Computed properties of Lu4SiSe3 (I4/mmm)

This crystal was derived from Y4SiSe3 (I4/mmm; itself a constructed crystal) by replacing Y by Lu.

How was it computed?
We optimised the atoms and lattice with plane-wave PBEsol in our DFT code, keeping the symmetry. For comparison we relaxed it with the machine-learned potential PET-OMat-S.

Computing times, on virtual CPUs of a shared AMD EPYC server
Method | k-points | One run
PBEsol (our DFT code) | 9×9×9 | 60 s on 2 CPUs
r2SCAN (VASP) | 9×9×9 | not given
HSE06 (our DFT code) | 7×7×7 | 2.8 min on 12 CPUs
PET-OMat-S | n/a | under 1 s on 1 CPU
One run is the wall time to compute the 8-atom cell from scratch, at fixed geometry with those k-points, plus any analysis of its bands, orbitals and charges, which differs between methods.

The density of states is a broadened average over interpolated bands, and can be 20% or more from the value at the Fermi level itself.

Where are the atoms?
The crystal is tetragonal (I4/mmm). Its primitive cell in extended XYZ format, in Å:
8
Lattice="-2.782 2.782 5.6058 2.782 -2.782 5.6058 2.782 2.782 -5.6058" pbc="T T T"
Si 0 0 0
Se 0 0 5.606
Se 0 2.782 2.803
Se 2.782 0 2.803
Lu 0 2.782 0
Lu 2.782 0 0
Lu 0 0 2.699
Lu 0 0 8.512

What does the calculation predict?
Method | Formation energy (eV/atom) | Volume per atom (Å³) | Bulk modulus (GPa) | Density of states at E_F (states/eV per atom)
PBEsol | −1.506 | 21.69 | n/a | 0.31
PET-OMat-S | −1.474 | 22.73 | 77 | n/a

It has no band gap in PBEsol, and the states at the Fermi level are mainly Lu d. It has none in HSE06 either.

What is known of its stability?
At 0 K, PET-OMat-S finds no imaginary vibration in a supercell of 64 atoms.